Computed properties of Nb4MoSi3 (I4/mcm)

The starting structure is a guess, made by putting other elements into another crystal's structure, and relaxing or resizing it with learned potentials.

Method
The geometry is from r2SCAN (VASP, 500 eV cutoff) under symmetry constraints. Values from the machine-learned potential SevenNet-l3i5 follow a separate relaxation.

Computing times, on virtual CPUs of a shared Intel Xeon server
Method | k-points | One run
r2SCAN (VASP) | 7×7×7 | not given
r2SCAN (GPAW) | 7×7×7 | 11 min on 8 CPUs
mBEEF (VASP) | 7×7×7 | not given
SevenNet-l3i5 | n/a | 1 s on 1 CPU
One run is the wall time to compute the 16-atom cell from scratch, at fixed geometry with those k-points, plus any analysis of its bands, orbitals and charges, which differs between methods.

The density of states is a broadened average over interpolated bands, and can be 20% or more from the value at the Fermi level itself.

Structure
The crystal is tetragonal (I4/mcm). Its primitive cell in extended XYZ format, in Å:
16
Lattice="-4.9807 4.9807 2.5155 4.9807 -4.9807 2.5155 4.9807 4.9807 -2.5155" pbc="T T T"
Si 0 0 3.773
Si 0 0 1.258
Si 6.585 1.604 0
Si -1.604 3.377 2.516
Si 3.377 1.604 2.516
Si 1.604 3.377 0
Nb 0.783 2.189 2.516
Nb 4.198 2.791 0
Nb 2.791 5.764 0
Nb 2.189 -0.783 2.516
Nb 0.783 7.772 0
Nb 4.198 -2.791 2.516
Nb 2.791 4.198 2.516
Nb 2.189 0.783 0
Mo 4.981 0 1.258
Mo 0 4.981 1.258

Stability
At 0 K, SevenNet-l3i5 finds no imaginary vibration at the zone centre.

Properties
Property | r2SCAN | SevenNet-l3i5
Formation energy (eV/atom) | −0.665 | −0.615
Volume per atom (Å³) | 15.60 | 15.94
Bulk modulus (GPa) | n/a | 188
Density of states within 0.4 eV of E_F (states/eV per atom) | 0.56 | n/a

It has no band gap in r2SCAN, and the states at the Fermi level are mainly Nb d and Mo d.